Relaxed structures: P-4m2 Ga2AsP(100) [zincblende (110)] on Pnma MoO3(100)

2 cells of Ga2AsP(100) on 3 of MoO3(100), with [010] along [001]; the film is strained by −0.3% and −0.5% in the plane and +0.3% along its normal. The learned potential PET-MAD placed the film on the substrate, for up to three pairs of terminations. DFT then relaxed up to 6 Å on each side of the interface, with the rest of the substrate held and the rest of the film rigid, and the same atoms of each slab alone.

The strained slab of P-4m2 Ga2AsP(100) [zincblende (110)] alone (12 As, 24 Ga and 12 P atoms), relaxed in r2SCAN+rVV10:
48
Lattice="0 3.9015 0 -11.0606 0 0 0 0 35.84" pbc="T T F"
P -9.137 1.857 6.899
P -3.607 1.857 6.899
Ga -10.275 3.808 7.45
Ga -4.745 3.808 7.449
Ga -7.996 1.857 8.979
Ga -2.466 1.857 8.979
As -6.557 3.808 9.023
As -1.026 3.808 9.024
P -9.296 1.858 10.985
P -3.765 1.858 10.985
Ga -10.64 3.809 10.999
Ga -5.11 3.809 10.999
Ga -7.975 1.85 12.953
Ga -2.445 1.85 12.953
As -6.543 3.804 12.954
As -1.013 3.804 12.954
P -9.308 1.871 14.915
P -3.778 1.871 14.915
Ga -10.649 3.827 14.917
Ga -5.119 3.827 14.917
Ga -7.975 1.85 16.879
Ga -2.445 1.85 16.879
As -6.543 3.804 16.879
As -1.013 3.804 16.879
P -9.308 1.871 18.841
P -3.778 1.871 18.841
Ga -10.649 3.827 18.843
Ga -5.119 3.827 18.843
Ga -7.975 1.85 20.805
Ga -2.445 1.85 20.805
As -6.543 3.804 20.805
As -1.013 3.804 20.805
P -9.308 1.871 22.767
P -3.778 1.871 22.767
Ga -10.649 3.827 22.768
Ga -5.119 3.827 22.768
Ga -7.952 1.873 24.7
Ga -2.421 1.873 24.7
As -6.508 3.824 24.758
As -0.978 3.824 24.758
P -9.308 1.876 26.652
P -3.778 1.876 26.652
Ga -10.653 3.827 26.803
Ga -5.122 3.827 26.803
Ga -7.556 1.874 28.195
Ga -2.026 1.874 28.195
As -6.372 3.824 28.931
As -0.842 3.824 28.931

The interface (12 As, 24 Ga, 18 Mo, 54 O and 12 P atoms), relaxed in r2SCAN+rVV10:
120
Lattice="0 3.9015 0 -11.0606 0 0 0 0 57.6" pbc="T T F"
O -10.141 0.112 7.171
O -6.455 0.112 7.171
O -2.768 0.112 7.171
Mo -10.141 0.282 8.828
Mo -6.454 0.282 8.828
Mo -2.768 0.282 8.828
O -10.143 2.015 9.044
O -6.456 2.015 9.044
O -2.769 2.015 9.044
O -8.299 3.886 9.369
O -4.612 3.886 9.369
O -0.925 3.886 9.369
O -10.143 0.001 11.206
O -6.456 0.001 11.206
O -2.77 0.001 11.206
O -8.3 1.88 11.505
O -4.614 1.88 11.505
O -0.927 1.88 11.505
Mo -8.297 3.609 11.733
Mo -4.61 3.609 11.733
Mo -0.923 3.609 11.733
O -8.296 3.767 13.398
O -4.609 3.767 13.398
O -0.922 3.767 13.398
O -10.139 1.817 13.993
O -6.452 1.817 13.993
O -2.765 1.817 13.993
Mo -10.139 1.651 15.659
Mo -6.452 1.651 15.659
Mo -2.765 1.651 15.659
O -10.139 3.819 15.881
O -6.452 3.819 15.881
O -2.765 3.819 15.881
O -8.296 1.95 16.189
O -4.609 1.95 16.189
O -0.922 1.95 16.189
O -10.139 1.951 18.01
O -6.452 1.951 18.01
O -2.765 1.951 18.01
O -8.296 0.082 18.318
O -4.609 0.082 18.318
O -0.922 0.082 18.318
Mo -8.296 2.25 18.54
Mo -4.609 2.25 18.54
Mo -0.922 2.25 18.54
O -8.296 2.085 20.206
O -4.609 2.085 20.206
O -0.922 2.085 20.206
O -10.139 0.134 20.801
O -6.452 0.134 20.801
O -2.765 0.134 20.801
Mo -10.123 0.295 22.465
Mo -6.474 0.296 22.464
Mo -2.768 0.321 22.46
O -2.744 2.051 22.647
O -10.121 2.032 22.694
O -6.502 2.033 22.68
O -4.628 0.038 22.954
O -0.886 0.03 23.043
O -8.317 0.014 23.088
O -2.778 3.879 24.644
O -6.473 3.891 24.834
O -10.12 3.891 24.992
O -4.637 1.88 25.096
O -0.915 1.907 25.157
O -8.281 1.906 25.302
Mo -4.58 3.647 25.278
Mo -0.967 3.676 25.289
Mo -8.275 3.658 25.441
O -4.303 3.8 26.925
O -1.401 3.828 26.949
O -8.109 3.816 27.171
As -10.678 1.846 28.536
As -5.679 1.84 28.557
Ga -7.014 3.794 28.874
Ga -0.966 3.797 28.942
Ga -4.141 1.845 30.449
P -2.76 3.796 30.516
Ga -9.649 1.847 30.675
P -8.334 3.796 30.804
Ga -1.486 3.792 32.548
As -5.453 1.843 32.558
As -0.039 1.842 32.623
Ga -6.886 3.793 32.633
Ga -9.621 1.847 34.557
Ga -4.09 1.847 34.557
P -8.279 3.793 34.556
P -2.749 3.793 34.556
As -11.045 1.824 36.52
As -5.515 1.824 36.52
Ga -6.946 3.772 36.519
Ga -1.416 3.772 36.519
Ga -9.621 1.847 38.483
Ga -4.09 1.847 38.483
P -8.279 3.793 38.481
P -2.749 3.793 38.481
As -11.045 1.824 40.446
As -5.515 1.824 40.446
Ga -6.946 3.772 40.445
Ga -1.416 3.772 40.445
Ga -9.621 1.847 42.409
Ga -4.09 1.847 42.409
P -8.279 3.793 42.407
P -2.749 3.793 42.407
As -11.045 1.824 44.371
As -5.515 1.824 44.371
Ga -6.946 3.772 44.371
Ga -1.416 3.772 44.371
Ga -9.611 1.833 46.322
Ga -4.081 1.833 46.322
P -8.263 3.783 46.335
P -2.733 3.783 46.335
As -11.055 1.834 48.294
As -5.524 1.834 48.294
Ga -6.956 3.786 48.343
Ga -1.426 3.786 48.343
Ga -9.251 1.833 49.873
Ga -3.721 1.833 49.873
P -8.111 3.784 50.415
P -2.581 3.784 50.415

The strained slab of P-4m2 Ga2AsP(100) [zincblende (110)] alone (12 As, 24 Ga and 12 P atoms), relaxed in r2SCAN+rVV10:
48
Lattice="0 3.9015 0 -11.0606 0 0 0 0 35.84" pbc="T T F"
As -10.914 1.834 6.909
As -5.383 1.833 6.909
Ga -6.569 3.784 7.644
Ga -1.038 3.785 7.644
Ga -9.666 1.835 9.039
Ga -4.136 1.835 9.038
P -8.322 3.785 9.183
P -2.79 3.786 9.184
As -11.055 1.832 11.081
As -5.524 1.832 11.081
Ga -6.969 3.783 11.138
Ga -1.438 3.784 11.139
Ga -9.666 1.835 13.073
Ga -4.136 1.835 13.073
P -8.325 3.782 13.071
P -2.794 3.782 13.071
As -5.56 1.812 15.036
As -0.029 1.812 15.036
Ga -6.991 3.76 15.035
Ga -1.461 3.76 15.035
Ga -9.666 1.835 16.999
Ga -4.136 1.835 16.999
P -8.325 3.782 16.997
P -2.794 3.782 16.997
As -5.56 1.812 18.961
As -0.029 1.812 18.961
Ga -6.991 3.76 18.961
Ga -1.461 3.76 18.961
Ga -9.666 1.835 20.924
Ga -4.136 1.835 20.924
P -8.325 3.782 20.923
P -2.794 3.782 20.923
As -5.56 1.812 22.887
As -0.029 1.812 22.887
Ga -6.991 3.76 22.886
Ga -1.461 3.76 22.886
Ga -9.657 1.821 24.838
Ga -4.126 1.821 24.838
P -8.308 3.771 24.851
P -2.778 3.771 24.851
As -5.569 1.823 26.81
As -0.039 1.823 26.81
Ga -7.002 3.774 26.858
Ga -1.471 3.774 26.858
Ga -9.296 1.821 28.389
Ga -3.766 1.821 28.389
P -8.156 3.772 28.931
P -2.626 3.772 28.931
